Relaxed structures from a DFT study of Ru at the coincidence interface of Cu(111) with β-Si3N4(0001)

They can include metastable forms and reference structures, such as a clean host or a free molecule. Learned potentials proposed many of the starting structures, and made any amorphous part.

A periodic cell (Cu59N32RuSi24), relaxed in r2SCAN with the first 23 atoms held:
116
Lattice="7.5849 0 0 -3.7924 6.5687 0 0 0 25.8632" pbc="T T T"
N 2.398 0.211 22.353
N 6.218 1.977 22.353
Si 0.215 2.674 22.405
N 0.006 4.386 22.438
N 2.779 4.402 22.353
Si -1.581 5.061 22.405
Si 1.384 5.423 22.405
Si 2.376 1.151 23.797
Si 5.415 1.488 23.797
N 1.024 2.183 23.835
N 3.799 2.197 23.798
Si 3.604 3.951 23.797
N -2.411 4.607 23.835
N 1.406 6.37 23.835
Cu 0.073 2.855 25.473
Cu -1.353 5.094 25.473
Cu 1.299 5.21 25.473
Cu 3.699 0.677 25.832
Cu 5.165 2.87 25.832
Cu 2.532 3.043 25.832
Cu 1.276 0.68 25.851
Cu 6.373 0.77 25.851
Cu 3.747 5.14 25.851
Cu 0.017 4.387 1.673
Cu -2.5 4.384 1.944
Cu 0.013 0.007 2.006
Cu -1.205 2.216 1.961
Cu 1.278 2.21 1.951
Cu 3.807 2.199 1.981
Cu 2.506 4.415 1.963
Cu -1.254 6.528 1.963
Cu 1.271 6.566 1.951
Cu 0.025 1.477 4.023
Cu 2.546 1.455 4.006
Cu 5.087 1.47 4.01
Cu -1.226 3.674 3.973
Cu 1.268 3.67 3.982
Cu 3.811 3.67 4.005
Cu -2.503 5.841 4.025
Cu 0.023 5.829 3.982
Cu 2.542 5.847 4.028
Cu 2.553 2.926 6.042
Cu 1.29 0.741 6.074
Cu 3.821 0.736 6.068
Cu 6.348 0.741 6.075
Cu 0.023 2.941 6.066
Cu 5.086 2.941 6.053
Cu -1.234 5.12 6.076
Cu 1.283 5.123 6.075
Cu 3.822 5.123 6.073
Cu 0.034 0.006 8.13
Cu 5.094 0.023 8.137
Cu -1.246 2.206 8.123
Cu 1.297 2.201 8.102
Cu 3.826 2.205 8.122
Cu -2.504 4.399 8.132
Cu 0.027 4.399 8.144
Cu 2.567 4.379 8.101
Cu 2.555 0.02 8.155
Cu 0.032 1.491 10.148
Cu 1.28 3.654 10.146
Cu 2.559 1.511 10.198
Cu 5.069 1.482 10.226
Cu -1.23 3.692 10.173
Cu 3.838 3.661 10.199
Cu 2.555 5.789 10.164
Cu -2.478 5.868 10.235
Cu 0.059 5.858 10.201
Ru 6.286 0.7 12.225
Cu 1.211 0.94 12.242
Cu 2.487 3.033 12.228
Cu 3.951 5.159 12.24
Cu 3.736 0.735 12.261
Cu 5.163 3.054 12.265
N 0.04 4.417 13.451
N 2.411 0.164 13.638
Si 0.252 2.676 13.609
N 2.726 4.403 13.648
Si -1.608 5.007 13.608
Si 1.417 5.556 13.569
N 6.186 2.111 13.706
N 3.761 2.201 15.011
Si 2.389 1.147 15.07
Si 5.348 1.533 15.112
N 0.999 2.177 15.108
Si 3.575 3.924 15.075
N -2.414 4.602 15.115
N 1.395 6.386 15.127
N 2.379 0.228 16.548
N -0.002 4.39 16.519
N 6.185 1.981 16.566
Si 0.186 2.674 16.554
N 2.787 4.403 16.551
Si -1.587 5.075 16.556
Si 1.386 5.419 16.553
Si 2.401 1.169 18
Si 5.371 1.511 18.015
N 0.998 2.183 18.009
N 3.787 2.198 17.997
Si 3.593 3.914 18.002
N -2.412 4.62 18.014
N 1.405 6.358 18.016
N 2.383 0.225 19.456
N 6.205 1.964 19.464
Si 0.2 2.673 19.47
N 0 4.387 19.472
N 2.789 4.403 19.46
Si -1.584 5.071 19.47
Si 1.385 5.416 19.471
Si 2.406 1.17 20.908
Si 5.379 1.506 20.913
N 1.008 2.186 20.924
N 3.795 2.196 20.933
Si 3.602 3.914 20.908
N -2.404 4.618 20.926
N 1.406 6.356 20.927

A periodic cell (Cu59N32RuSi24), relaxed in r2SCAN with the first 23 atoms held:
116
Lattice="7.5849 0 0 -3.7924 6.5687 0 0 0 25.8632" pbc="T T T"
N 2.398 0.211 22.353
N 6.218 1.977 22.353
Si 0.215 2.674 22.405
N 0.006 4.386 22.438
N 2.779 4.402 22.353
Si -1.581 5.061 22.405
Si 1.384 5.423 22.405
Si 2.376 1.151 23.797
Si 5.415 1.488 23.797
N 1.024 2.183 23.835
N 3.799 2.197 23.798
Si 3.604 3.951 23.797
N -2.411 4.607 23.835
N 1.406 6.37 23.835
Cu 0.073 2.855 25.473
Cu -1.353 5.094 25.473
Cu 1.299 5.21 25.473
Cu 3.699 0.677 25.832
Cu 5.165 2.87 25.832
Cu 2.532 3.043 25.832
Cu 1.276 0.68 25.851
Cu 6.373 0.77 25.851
Cu 3.747 5.14 25.851
Cu -0.01 4.385 1.675
Cu 1.248 2.211 1.945
Cu 7.578 0.007 2.007
Cu -1.233 2.212 1.97
Cu 3.784 2.197 1.986
Cu -2.528 4.382 1.952
Cu 2.48 4.413 1.964
Cu -1.278 6.527 1.962
Cu 1.245 6.566 1.952
Cu -0.027 1.475 4.03
Cu 2.49 1.456 4.005
Cu 5.038 1.466 4.018
Cu -1.28 3.669 3.986
Cu 1.213 3.667 3.979
Cu 3.757 3.668 4.017
Cu -2.553 5.841 4.032
Cu -0.029 5.828 3.985
Cu 2.491 5.849 4.026
Cu 1.205 0.739 6.088
Cu 3.745 0.739 6.058
Cu 6.277 0.741 6.09
Cu -0.049 2.935 6.078
Cu 2.472 2.925 6.053
Cu 5.013 2.937 6.069
Cu -1.308 5.118 6.077
Cu 1.211 5.117 6.072
Cu 3.745 5.126 6.081
Cu 2.458 0.027 8.132
Cu 4.994 0.021 8.118
Cu 1.197 2.195 8.133
Cu 3.734 2.203 8.119
Cu -0.064 4.39 8.136
Cu 2.475 4.375 8.123
Cu 4.989 4.404 8.133
Cu 7.507 0.008 8.183
Cu 6.258 2.206 8.153
Cu -0.099 5.844 10.143
Cu 2.47 1.508 10.207
Cu 4.967 1.496 10.221
Cu 1.16 3.65 10.177
Cu 3.748 3.649 10.213
Cu -1.337 3.69 10.174
Cu -2.569 5.871 10.212
Cu -0.072 1.509 10.252
Ru 2.406 5.83 10.284
Cu 3.784 0.619 12.229
Cu 1.185 0.876 12.243
Cu 2.403 3.009 12.229
Cu 3.968 5.112 12.246
Cu 6.238 0.65 12.281
Cu 5.138 2.98 12.266
N 0.014 4.4 13.496
N 2.435 0.163 13.638
Si 0.295 2.676 13.62
Si -1.628 5.014 13.614
Si 1.388 5.485 13.599
N 6.259 2.052 13.662
N 2.727 4.386 13.653
N 3.811 2.193 14.99
Si 2.43 1.148 15.068
Si 5.409 1.53 15.078
N 1.044 2.184 15.121
Si 3.588 3.91 15.076
N -2.411 4.604 15.123
N 1.42 6.378 15.107
N 2.407 0.227 16.547
N 0.014 4.388 16.52
Si 1.401 5.416 16.549
N 6.216 1.97 16.554
Si 0.214 2.672 16.557
N 2.798 4.394 16.55
Si -1.571 5.074 16.557
Si 2.419 1.168 18
Si 5.39 1.511 18.002
N 1.016 2.182 18.014
N 3.805 2.198 17.989
Si 3.606 3.913 18.002
N -2.4 4.622 18.013
N 1.42 6.357 18.008
N 2.396 0.225 19.457
N 6.215 1.963 19.459
Si 0.21 2.672 19.471
N 0.01 4.386 19.47
N 2.798 4.403 19.457
Si -1.575 5.071 19.471
Si 1.394 5.417 19.467
Si 2.411 1.17 20.909
Si 5.384 1.506 20.908
N 1.012 2.185 20.926
N 3.8 2.197 20.931
Si 3.606 3.914 20.909
N -2.4 4.618 20.924
N 1.411 6.356 20.924

A periodic cell (Cu59N32RuSi24), relaxed in r2SCAN with the first 23 atoms held:
116
Lattice="7.5849 0 0 -3.7924 6.5687 0 0 0 25.8632" pbc="T T T"
N 2.398 0.211 22.353
N 6.218 1.977 22.353
Si 0.215 2.674 22.405
N 0.006 4.386 22.438
N 2.779 4.402 22.353
Si -1.581 5.061 22.405
Si 1.384 5.423 22.405
Si 2.376 1.151 23.797
Si 5.415 1.488 23.797
N 1.024 2.183 23.835
N 3.799 2.197 23.798
Si 3.604 3.951 23.797
N -2.411 4.607 23.835
N 1.406 6.37 23.835
Cu 0.073 2.855 25.473
Cu -1.353 5.094 25.473
Cu 1.299 5.21 25.473
Cu 3.699 0.677 25.832
Cu 5.165 2.87 25.832
Cu 2.532 3.043 25.832
Cu 1.276 0.68 25.851
Cu 6.373 0.77 25.851
Cu 3.747 5.14 25.851
Cu 0 4.391 1.672
Cu 1.257 2.216 1.946
Cu -2.52 4.388 1.947
Cu 0 0.013 2.008
Cu 5.045 0.004 1.951
Cu -1.223 2.218 1.963
Cu 3.793 2.203 1.982
Cu 2.489 4.42 1.963
Cu -1.27 6.533 1.965
Cu -0.009 1.488 4.027
Cu 2.51 1.471 4.005
Cu 5.057 1.482 4.014
Cu -1.263 3.679 3.97
Cu 1.233 3.68 3.977
Cu 3.774 3.68 4.013
Cu -0.008 5.839 3.983
Cu -2.539 5.852 4.03
Cu 2.508 5.861 4.03
Cu 1.234 0.758 6.074
Cu 3.775 0.751 6.051
Cu 6.301 0.76 6.09
Cu -0.028 2.957 6.064
Cu 2.498 2.95 6.058
Cu 5.037 2.954 6.064
Cu -1.283 5.128 6.06
Cu 1.239 5.134 6.077
Cu 3.769 5.142 6.089
Cu 2.488 0.026 8.103
Cu 5.037 0.04 8.133
Cu 1.215 2.227 8.104
Cu 3.768 2.221 8.109
Cu 6.29 2.225 8.148
Cu -0.03 4.417 8.131
Cu 5.023 4.425 8.132
Cu 7.553 0.037 8.171
Cu 2.509 4.422 8.15
Cu -0.024 5.879 10.146
Cu -0.049 1.535 10.242
Cu 5.034 1.5 10.213
Ru 2.501 1.558 10.195
Cu -1.286 3.722 10.175
Cu 1.204 3.728 10.166
Cu 3.808 3.713 10.214
Cu -2.531 5.892 10.249
Cu 2.489 5.863 10.243
Cu 3.775 0.63 12.242
Cu 6.229 0.624 12.246
Cu 2.445 3.014 12.239
Cu 1.181 0.877 12.281
Cu 5.134 2.99 12.257
Cu 3.931 5.127 12.257
N 0.014 4.391 13.484
N 6.253 2.049 13.649
Si 0.283 2.675 13.634
Si -1.631 4.992 13.614
Si 1.375 5.499 13.608
N 2.424 0.14 13.659
N 2.708 4.387 13.663
N 3.802 2.188 14.988
Si 2.425 1.136 15.076
Si 5.403 1.528 15.073
N 1.04 2.178 15.123
Si 3.577 3.905 15.079
N -2.417 4.588 15.124
N 1.411 6.379 15.12
N 0.009 4.385 16.518
N 2.398 0.22 16.554
N 6.211 1.968 16.551
Si 0.208 2.67 16.56
N 2.792 4.39 16.554
Si -1.578 5.067 16.557
Si 1.397 5.414 16.555
Si 2.414 1.164 18.004
Si 5.386 1.508 18.002
N 1.012 2.179 18.015
N 3.801 2.193 17.988
Si 3.602 3.909 18.005
N -2.403 4.617 18.015
N 1.417 6.355 18.012
N 2.392 0.222 19.459
N 6.212 1.962 19.458
Si 0.207 2.67 19.472
N 0.008 4.385 19.47
N 2.796 4.4 19.459
Si -1.577 5.069 19.472
Si 1.393 5.415 19.471
Si 2.409 1.169 20.91
Si 5.383 1.506 20.909
N 1.011 2.185 20.925
N 3.799 2.196 20.93
Si 3.605 3.913 20.91
N -2.401 4.616 20.925
N 1.411 6.355 20.924

A periodic cell (Cu59N32RuSi24, net moment 0.7 μB), relaxed in r2SCAN with the first 23 atoms held:
116
Lattice="7.5849 0 0 -3.7924 6.5687 0 0 0 25.8632" pbc="T T T"
N 2.398 0.211 22.353
N 6.218 1.977 22.353
Si 0.215 2.674 22.405
N 0.006 4.386 22.438
N 2.779 4.402 22.353
Si -1.581 5.061 22.405
Si 1.384 5.423 22.405
Si 2.376 1.151 23.797
Si 5.415 1.488 23.797
N 1.024 2.183 23.835
N 3.799 2.197 23.798
Si 3.604 3.951 23.797
N -2.411 4.607 23.835
N 1.406 6.37 23.835
Cu 0.073 2.855 25.473
Cu -1.353 5.094 25.473
Cu 1.299 5.21 25.473
Cu 3.699 0.677 25.832
Cu 5.165 2.87 25.832
Cu 2.532 3.043 25.832
Cu 1.276 0.68 25.851
Cu 6.373 0.77 25.851
Cu 3.747 5.14 25.851
Cu 0.007 4.364 1.673
Cu 1.261 6.542 1.946
Cu -1.217 2.19 1.967
Cu 1.269 2.185 1.952
Cu 3.796 2.172 1.983
Cu -2.511 4.36 1.952
Cu 2.499 4.391 1.969
Cu -1.264 6.502 1.957
Cu 3.798 6.557 2.008
Cu 0.008 1.434 4.034
Cu 2.526 1.413 4.013
Cu 5.069 1.425 4.014
Cu -1.245 3.624 3.978
Cu 1.25 3.623 3.982
Cu 3.791 3.623 4.012
Cu -2.521 5.801 4.027
Cu 0.006 5.783 3.973
Cu 2.524 5.807 4.029
Cu 1.257 0.678 6.086
Cu 3.794 0.667 6.058
Cu 6.322 0.677 6.087
Cu -0.002 2.875 6.083
Cu 2.521 2.871 6.057
Cu 5.062 2.874 6.064
Cu -1.259 5.047 6.057
Cu 1.257 5.056 6.071
Cu 3.792 5.063 6.077
Cu 1.259 2.12 8.13
Cu 3.787 2.115 8.105
Cu -0.003 4.313 8.145
Cu 2.527 4.32 8.133
Cu 5.049 4.313 8.122
Cu -1.275 6.486 8.113
Cu 1.265 6.501 8.137
Cu 6.317 2.112 8.156
Cu 3.78 6.5 8.165
Cu 2.525 1.336 10.147
Cu 5.035 1.379 10.205
Cu -1.27 3.577 10.181
Cu 1.244 3.572 10.185
Cu 3.798 3.555 10.175
Cu -2.53 5.735 10.202
Cu 0.001 5.744 10.176
Cu 0.006 1.402 10.258
Cu 2.501 5.744 10.253
Cu 1.189 0.59 12.229
Cu 3.806 0.63 12.239
Cu 6.266 0.56 12.242
Ru 2.366 2.813 12.226
Cu 3.928 4.966 12.233
Cu 5.131 2.862 12.265
N -0.039 4.429 13.518
N 6.325 2.013 13.628
Si 0.344 2.721 13.598
N 2.662 4.374 13.648
Si -1.657 5.062 13.621
Si 1.325 5.513 13.612
N 2.471 0.196 13.68
N 3.832 2.222 14.991
Si 2.439 1.187 15.091
Si 5.439 1.547 15.056
N 1.052 2.214 15.133
Si 3.568 3.931 15.08
N -2.445 4.647 15.118
N 1.42 6.399 15.117
N 6.218 1.989 16.548
N 0.002 4.41 16.52
N 2.409 0.248 16.556
Si 0.214 2.694 16.559
N 2.783 4.408 16.555
Si -1.582 5.098 16.554
Si 1.39 5.437 16.555
Si 2.416 1.185 18.008
Si 5.388 1.527 17.997
N 1.014 2.2 18.018
N 3.803 2.213 17.989
Si 3.6 3.928 18.002
N -2.407 4.639 18.009
N 1.418 6.374 18.014
N 2.393 0.235 19.459
N 6.212 1.975 19.458
Si 0.207 2.683 19.473
N 0.007 4.398 19.471
N 2.794 4.412 19.459
Si -1.578 5.081 19.469
Si 1.392 5.428 19.469
Si 2.409 1.175 20.911
Si 5.383 1.512 20.907
N 1.011 2.191 20.926
N 3.799 2.202 20.931
Si 3.605 3.919 20.907
N -2.401 4.623 20.923
N 1.41 6.361 20.927

A periodic cell (Cu59N32RuSi24, net moment 1.1 μB), relaxed in r2SCAN with the first 23 atoms held:
116
Lattice="7.5849 0 0 -3.7924 6.5687 0 0 0 25.8632" pbc="T T T"
N 2.398 0.211 22.353
N 6.218 1.977 22.353
Si 0.215 2.674 22.405
N 0.006 4.386 22.438
N 2.779 4.402 22.353
Si -1.581 5.061 22.405
Si 1.384 5.423 22.405
Si 2.376 1.151 23.797
Si 5.415 1.488 23.797
N 1.024 2.183 23.835
N 3.799 2.197 23.798
Si 3.604 3.951 23.797
N -2.411 4.607 23.835
N 1.406 6.37 23.835
Cu 0.073 2.855 25.473
Cu -1.353 5.094 25.473
Cu 1.299 5.21 25.473
Cu 3.699 0.677 25.832
Cu 5.165 2.87 25.832
Cu 2.532 3.043 25.832
Cu 1.276 0.68 25.851
Cu 6.373 0.77 25.851
Cu 3.747 5.14 25.851
Cu 0.001 4.377 1.673
Cu 1.257 6.555 1.949
Cu 0 0 2.007
Cu -1.222 2.205 1.971
Cu 1.263 2.198 1.95
Cu 3.792 2.188 1.985
Cu -2.514 4.372 1.951
Cu 2.495 4.405 1.968
Cu -1.268 6.518 1.963
Cu 2.515 1.44 4.016
Cu 5.057 1.448 4.016
Cu -0.003 1.456 4.032
Cu 1.237 3.649 3.978
Cu 3.78 3.649 4.018
Cu -1.258 3.653 3.986
Cu -2.534 5.824 4.029
Cu -0.007 5.81 3.981
Cu 2.514 5.832 4.031
Cu 1.243 0.72 6.09
Cu 3.778 0.71 6.068
Cu 6.306 0.714 6.087
Cu -0.016 2.91 6.072
Cu 2.504 2.909 6.064
Cu 5.043 2.912 6.065
Cu -1.277 5.094 6.072
Cu 1.245 5.095 6.071
Cu 3.772 5.096 6.088
Cu 1.242 2.17 8.148
Cu 3.772 2.17 8.122
Cu 6.29 2.159 8.138
Cu -0.024 4.358 8.122
Cu 5.027 4.365 8.13
Cu 1.249 6.55 8.139
Cu -1.294 6.553 8.136
Cu 2.503 4.353 8.169
Cu 3.766 6.541 8.153
Cu -0.063 1.413 10.217
Cu 2.535 1.433 10.207
Cu 5.014 1.434 10.214
Cu -1.314 3.639 10.16
Cu 3.795 3.615 10.228
Cu -2.529 5.822 10.232
Cu -0.028 5.816 10.159
Ru 1.195 3.596 10.289
Cu 2.493 5.802 10.253
Cu 3.795 0.617 12.239
Cu 6.25 0.603 12.248
Cu 1.188 0.887 12.229
Cu 5.165 2.97 12.246
Cu 3.95 5.112 12.245
Cu 2.51 2.953 12.323
N 0.005 4.402 13.485
N 2.426 0.171 13.639
N 6.262 2.037 13.646
Si 0.289 2.676 13.604
Si -1.636 5.022 13.603
Si 1.366 5.499 13.618
N 2.721 4.418 13.668
N 3.804 2.208 14.979
Si 2.425 1.155 15.067
Si 5.405 1.538 15.07
N 1.04 2.193 15.111
Si 3.586 3.928 15.082
N -2.41 4.608 15.117
N 1.404 6.39 15.121
N 2.402 0.234 16.545
N 6.212 1.978 16.548
N 0.012 4.394 16.517
Si 0.21 2.679 16.551
N 2.797 4.405 16.555
Si -1.572 5.081 16.553
Si 1.398 5.424 16.556
Si 2.416 1.174 17.999
Si 5.388 1.517 18
N 1.013 2.187 18.009
N 3.803 2.203 17.985
Si 3.606 3.919 18.004
N -2.399 4.627 18.01
N 1.418 6.364 18.013
N 2.394 0.229 19.455
N 6.213 1.968 19.457
Si 0.209 2.675 19.469
N 0.01 4.39 19.468
N 2.798 4.406 19.458
Si -1.575 5.075 19.469
Si 1.394 5.421 19.47
Si 2.41 1.172 20.909
Si 5.384 1.508 20.908
N 1.011 2.187 20.924
N 3.8 2.199 20.929
Si 3.606 3.916 20.909
N -2.4 4.62 20.922
N 1.411 6.358 20.925

A periodic cell (Cu60N32RuSi24), relaxed in r2SCAN with the first 23 atoms held:
117
Lattice="7.5849 0 0 -3.7924 6.5687 0 0 0 25.8632" pbc="T T T"
N 2.398 0.211 22.353
N 6.218 1.977 22.353
Si 0.215 2.674 22.405
N 0.006 4.386 22.438
N 2.779 4.402 22.353
Si -1.581 5.061 22.405
Si 1.384 5.423 22.405
Si 2.376 1.151 23.797
Si 5.415 1.488 23.797
N 1.024 2.183 23.835
N 3.799 2.197 23.798
Si 3.604 3.951 23.797
N -2.411 4.607 23.835
N 1.406 6.37 23.835
Cu 0.073 2.855 25.473
Cu -1.353 5.094 25.473
Cu 1.299 5.21 25.473
Cu 3.699 0.677 25.832
Cu 5.165 2.87 25.832
Cu 2.532 3.043 25.832
Cu 1.276 0.68 25.851
Cu 6.373 0.77 25.851
Cu 3.747 5.14 25.851
Cu 0.006 4.386 1.66
Cu -1.212 2.217 1.942
Cu 1.266 2.21 1.924
Cu -2.509 4.381 1.925
Cu 2.494 4.416 1.94
Cu -1.264 6.525 1.941
Cu 1.259 6.565 1.926
Cu 0.006 0.007 1.986
Cu 3.799 2.196 1.966
Cu -1.245 3.67 3.939
Cu 1.249 3.665 3.937
Cu 0.004 5.827 3.94
Cu 0.006 1.476 3.979
Cu 2.525 1.458 3.972
Cu 5.071 1.467 3.974
Cu 3.79 3.667 3.972
Cu -2.521 5.839 3.978
Cu 2.522 5.847 3.978
Cu 1.252 0.735 6.008
Cu 3.796 0.738 6.007
Cu 6.33 0.731 6.01
Cu -0.001 2.929 6.002
Cu 2.526 2.926 6.006
Cu 5.057 2.932 6.007
Cu -1.265 5.119 6.002
Cu 1.265 5.116 6.002
Cu 3.795 5.13 6.009
Cu 2.496 0.034 8.036
Cu 5.081 0.021 8.039
Cu 1.256 2.172 8.036
Cu 6.31 2.166 8.041
Cu -0.005 4.39 8.007
Cu 2.558 4.4 8.038
Cu 5.03 4.41 8.037
Cu -0.005 0.01 8.116
Cu 3.789 2.199 8.085
Cu -1.31 3.627 9.958
Cu 1.308 3.643 9.953
Cu -0.021 5.906 9.954
Cu -0.034 1.494 10.197
Cu 2.516 1.506 10.17
Cu 5.021 1.453 10.175
Cu 3.819 3.646 10.173
Cu 2.512 5.813 10.2
Cu -2.503 5.863 10.198
Ru 0.002 4.398 11.873
Cu 3.729 0.53 12.18
Cu 6.224 0.592 12.217
Cu 1.175 0.893 12.217
Cu 5.274 2.995 12.182
Cu 2.364 3.084 12.181
Cu 3.962 5.116 12.219
N 2.357 0.22 13.67
N 6.226 1.95 13.67
Si 0.216 2.653 13.694
N 2.796 4.427 13.673
Si -1.611 5.073 13.694
Si 1.401 5.44 13.695
N 0.001 4.391 13.955
N 3.795 2.198 15.04
Si 2.414 1.163 15.111
Si 5.383 1.522 15.112
Si 3.589 3.911 15.113
N 1.026 2.175 15.158
N -2.428 4.61 15.159
N 1.411 6.382 15.158
N 2.404 0.222 16.575
N 6.203 1.982 16.576
Si 0.202 2.676 16.594
N 0.003 4.389 16.604
N 2.78 4.391 16.577
Si -1.58 5.072 16.594
Si 1.388 5.417 16.594
Si 2.415 1.165 18.023
Si 5.382 1.519 18.024
N 1.012 2.174 18.038
N 3.796 2.198 18.014
Si 3.592 3.911 18.024
N -2.417 4.622 18.038
N 1.418 6.367 18.038
N 2.395 0.22 19.473
N 6.211 1.972 19.474
Si 0.207 2.674 19.488
N 0.005 4.387 19.493
N 2.786 4.401 19.474
Si -1.58 5.068 19.487
Si 1.387 5.419 19.488
Si 2.411 1.17 20.916
Si 5.381 1.509 20.917
N 1.013 2.184 20.933
N 3.798 2.197 20.938
Si 3.602 3.912 20.916
N -2.406 4.615 20.934
N 1.409 6.361 20.934

A slab (Cu59N32RuSi24), relaxed in r2SCAN with the first 23 atoms held:
116
Lattice="7.5849 0 0 -3.7924 6.5687 0 0 0 37.65" pbc="T T F"
N 2.398 0.211 15.464
N 6.218 1.977 15.464
Si 0.215 2.674 15.516
N 0.006 4.386 15.549
N 2.779 4.402 15.464
Si -1.581 5.061 15.516
Si 1.384 5.423 15.516
Si 2.376 1.151 16.909
Si 5.415 1.488 16.909
N 1.024 2.183 16.947
N 3.798 2.197 16.91
Si 3.604 3.951 16.909
N -2.411 4.607 16.947
N 1.406 6.37 16.947
Cu 0.073 2.856 18.585
Cu -1.353 5.094 18.585
Cu 1.298 5.21 18.585
Cu 3.698 0.677 18.944
Cu 5.165 2.87 18.944
Cu 2.532 3.043 18.944
Cu 1.276 0.68 18.962
Cu 6.373 0.77 18.962
Cu 3.747 5.14 18.962
N 0.006 4.386 6.496
N 2.367 0.259 6.712
N 6.192 1.925 6.712
N 2.837 4.404 6.712
Si -0.025 2.71 6.966
Si 1.473 5.197 6.966
Si -1.43 5.251 6.966
Si 2.403 1.183 8.116
Si 5.373 1.495 8.116
Si 3.619 3.911 8.116
N 3.798 2.196 8.156
N 1.031 2.269 8.218
N -2.34 4.557 8.218
N 1.327 6.332 8.218
N 2.35 0.248 9.64
N 6.21 1.916 9.64
N 0.006 4.386 9.644
N 2.835 4.425 9.64
Si 0.184 2.659 9.695
Si -1.579 5.095 9.695
Si 1.413 5.404 9.695
Si 2.412 1.17 11.1
Si 5.38 1.508 11.1
N 1.013 2.193 11.131
N 3.798 2.196 11.11
Si 3.603 3.91 11.1
N -2.397 4.61 11.131
N 1.402 6.355 11.131
N 2.387 0.226 12.563
N 6.211 1.96 12.563
Si 0.203 2.672 12.588
N 0.006 4.386 12.589
N 2.797 4.404 12.563
Si -1.577 5.072 12.588
Si 1.392 5.414 12.588
Si 2.409 1.169 14.017
Si 5.383 1.508 14.017
N 1.01 2.185 14.037
N 3.798 2.196 14.044
Si 3.603 3.913 14.017
N -2.403 4.617 14.038
N 1.41 6.357 14.038
Cu 0.005 4.386 20.65
Cu -1.215 2.214 20.939
Cu 1.265 2.211 20.927
Cu -2.516 4.383 20.925
Cu 2.494 4.416 20.941
Cu -1.266 6.525 20.941
Cu 1.258 6.567 20.929
Cu 0.005 0.008 20.983
Cu 3.799 2.197 20.957
Cu 0 1.478 23.008
Cu 2.523 1.46 22.983
Cu 5.068 1.472 22.991
Cu -1.25 3.67 22.95
Cu 1.244 3.671 22.957
Cu 3.783 3.67 22.99
Cu -2.528 5.842 23.01
Cu 0 5.83 22.964
Cu 2.52 5.851 23.01
Cu 3.792 0.736 25.034
Cu -0.007 2.942 25.049
Cu 2.513 2.933 25.034
Cu 5.053 2.942 25.034
Cu -1.267 5.114 25.049
Cu 1.251 0.743 25.058
Cu 6.317 0.741 25.071
Cu 1.252 5.122 25.057
Cu 3.787 5.127 25.073
Cu 2.518 0.005 27.091
Cu 5.046 0.013 27.124
Cu -1.272 2.207 27.104
Cu 1.246 2.208 27.1
Cu 3.79 2.206 27.081
Cu -2.535 4.394 27.114
Cu -0.007 4.394 27.131
Cu 2.515 4.395 27.114
Cu 7.573 0.014 27.153
Cu -0.028 1.513 29.202
Ru 2.508 1.466 29.195
Cu 5.082 1.468 29.152
Cu -1.259 3.672 29.185
Cu 1.233 3.683 29.204
Cu 3.789 3.695 29.154
Cu -2.517 5.818 29.201
Cu -0.007 5.822 29.201
Cu 2.489 5.836 29.2
Cu 5.022 2.919 31.133
Cu 1.233 0.728 31.201
Cu 6.315 0.734 31.166
Cu 3.812 0.772 31.194
Cu 2.559 2.937 31.197
Cu 3.772 5.132 31.165
